Relaxed point defects in WONH (P3m1)

Each is one defect in a periodic cell, named by the atoms that it adds and removes. Nearby atoms may have rearranged, and its site needn't be the most stable one. Unless it was free, the lattice is the bulk crystal's, which may come from another functional.

One H vacancy (H45N46O46W46, charge -1), loosely relaxed in r2SCAN+rVV10:
183
Lattice="-10.0113 -7.4315 0 -1.4302 -7.4315 -10.6943 8.5811 -9.9086 0" pbc="T T T"
N -1.438 -22.304 -9.493
N -5.718 -19.822 -9.476
N -2.86 -19.821 -9.478
N -0.002 -19.821 -9.477
N -7.153 -17.34 -9.477
N -4.291 -17.341 -9.473
N -1.429 -17.342 -9.474
N 1.434 -17.343 -9.476
N 4.302 -17.344 -9.493
N -8.592 -14.866 -9.492
N -5.725 -14.864 -9.475
N -2.861 -14.862 -9.472
N 0.002 -14.863 -9.474
N 2.866 -14.867 -9.479
N 5.729 -14.873 -9.493
N -7.157 -12.389 -9.479
N -4.291 -12.382 -9.475
N -1.43 -12.379 -9.478
N 1.43 -12.383 -9.476
N -5.72 -9.909 -9.478
N -2.857 -9.898 -9.492
N -0.003 -9.898 -9.492
N -1.431 -7.432 -9.52
H -1.448 -22.326 -8.47
H -2.861 -19.823 -8.451
H -0.002 -19.823 -8.45
H -7.155 -17.339 -8.451
H 4.326 -17.34 -8.469
H -8.616 -14.863 -8.469
H 2.867 -14.867 -8.453
H 5.738 -14.895 -8.47
H -7.158 -12.39 -8.453
H -1.43 -12.377 -8.451
H -5.719 -9.908 -8.452
H -2.842 -9.878 -8.469
H -0.018 -9.879 -8.468
H -4.292 -17.342 -8.447
H -1.429 -17.342 -8.447
H 1.436 -17.342 -8.45
H -5.727 -14.863 -8.448
H -2.861 -14.861 -8.445
H 0.002 -14.862 -8.447
H -4.291 -12.381 -8.448
H 1.429 -12.382 -8.45
H 4.293 -12.391 -8.45
O -2.861 -19.819 -6.589
O -0.001 -19.82 -6.59
O -4.292 -17.34 -6.592
O -1.43 -17.34 -6.598
O 1.433 -17.341 -6.591
O -5.723 -14.863 -6.588
O -2.861 -14.86 -6.593
O 0.002 -14.86 -6.593
O 2.863 -14.864 -6.588
O 5.721 -14.865 -6.578
O -10.012 -12.388 -6.578
O -7.153 -12.388 -6.586
O -4.291 -12.384 -6.587
O -1.43 -12.381 -6.587
O 1.431 -12.383 -6.588
O 4.292 -12.387 -6.588
O -5.72 -9.909 -6.586
O -2.86 -9.907 -6.577
O -0.001 -9.907 -6.576
O 2.859 -9.908 -6.586
O -4.289 -7.431 -6.578
O -1.43 -7.432 -6.552
O 1.428 -7.432 -6.576
W -2.859 -18.164 -5.361
W -0.002 -18.165 -5.361
W -4.29 -15.688 -5.357
W -1.43 -15.689 -5.362
W 1.43 -15.689 -5.357
W -5.722 -13.212 -5.354
W -2.861 -13.21 -5.356
W 0 -13.21 -5.356
W 2.861 -13.212 -5.355
W 5.722 -13.214 -5.353
W -10.013 -10.736 -5.353
W -7.153 -10.735 -5.354
W -4.29 -10.732 -5.351
W 1.429 -10.732 -5.351
W 4.291 -10.734 -5.356
W -5.719 -8.257 -5.352
W 2.858 -8.257 -5.351
W 4.292 -15.69 -5.35
W -8.584 -13.213 -5.349
W -1.431 -10.731 -5.349
W -2.857 -8.254 -5.345
W -0.005 -8.254 -5.344
W -1.431 -5.784 -5.346
N -4.288 -17.34 -4.129
N -1.431 -17.339 -4.137
N 1.426 -17.341 -4.128
N -5.719 -14.864 -4.125
N -2.859 -14.864 -4.13
N -0.002 -14.864 -4.13
N 2.858 -14.863 -4.125
N -7.152 -12.386 -4.123
N -4.292 -12.387 -4.125
N -1.431 -12.387 -4.125
N 1.431 -12.387 -4.125
N 4.291 -12.385 -4.126
N 7.151 -12.381 -4.127
N -8.583 -9.905 -4.128
N -5.725 -9.91 -4.124
N -2.862 -9.91 -4.117
N 0.001 -9.91 -4.117
N 2.863 -9.91 -4.124
N -4.294 -7.432 -4.118
N -1.431 -7.431 -4.106
N 1.431 -7.432 -4.117
N -2.862 -4.953 -4.118
N -0.001 -4.952 -4.118
H -1.431 -17.339 -3.111
H -5.718 -14.864 -3.099
H -2.859 -14.864 -3.103
H -0.002 -14.864 -3.103
H 2.856 -14.863 -3.098
H -7.15 -12.385 -3.097
H -4.292 -12.388 -3.098
H -1.431 -12.389 -3.098
H 1.43 -12.388 -3.098
H 4.29 -12.385 -3.099
H 7.15 -12.38 -3.1
H -8.582 -9.905 -3.101
H -5.725 -9.91 -3.097
H -2.863 -9.912 -3.09
H 0.001 -9.912 -3.09
H 2.863 -9.91 -3.097
H 5.723 -9.908 -3.102
H -7.155 -7.432 -3.101
H -4.296 -7.431 -3.091
H -1.431 -7.431 -3.079
H 1.433 -7.431 -3.09
H -2.863 -4.951 -3.091
H 0.001 -4.95 -3.091
O -1.429 -17.341 -1.322
O -2.861 -14.86 -1.257
O 0.002 -14.86 -1.258
O 4.287 -12.389 -1.251
O -8.578 -9.912 -1.256
O 5.718 -9.91 -1.257
O -7.146 -7.434 -1.257
O -1.432 -2.481 -1.256
O 2.864 -14.863 -1.249
O -4.292 -12.386 -1.248
O -1.43 -12.379 -1.25
O 1.431 -12.384 -1.248
O -5.714 -9.912 -1.249
O -2.859 -9.907 -1.242
O 0.001 -9.907 -1.242
O 2.858 -9.908 -1.247
O -4.286 -7.432 -1.245
O -1.429 -7.433 -1.24
O 1.429 -7.433 -1.243
O 4.287 -7.431 -1.249
O -2.859 -4.958 -1.246
O 0 -4.959 -1.246
O 2.86 -4.957 -1.247
W -1.43 -15.724 -0.032
W -2.856 -13.213 -0.015
W -0.004 -13.213 -0.015
W 2.859 -13.214 -0.012
W -7.149 -10.731 -0.015
W -4.29 -10.737 -0.009
W -1.43 -10.735 -0.009
W 1.431 -10.736 -0.01
W 4.293 -10.738 -0.015
W 7.181 -10.717 -0.032
W -5.723 -8.261 -0.014
W -2.862 -8.257 -0.007
W 0 -8.257 -0.007
W 2.862 -8.259 -0.011
W 5.726 -8.261 -0.022
W -8.611 -8.24 -0.032
W -7.156 -5.784 -0.022
W -4.291 -5.78 -0.01
W -1.43 -5.779 -0.008
W 1.43 -5.779 -0.01
W 4.291 -5.781 -0.012
W -2.862 -3.3 -0.014
W 0 -3.296 -0.021
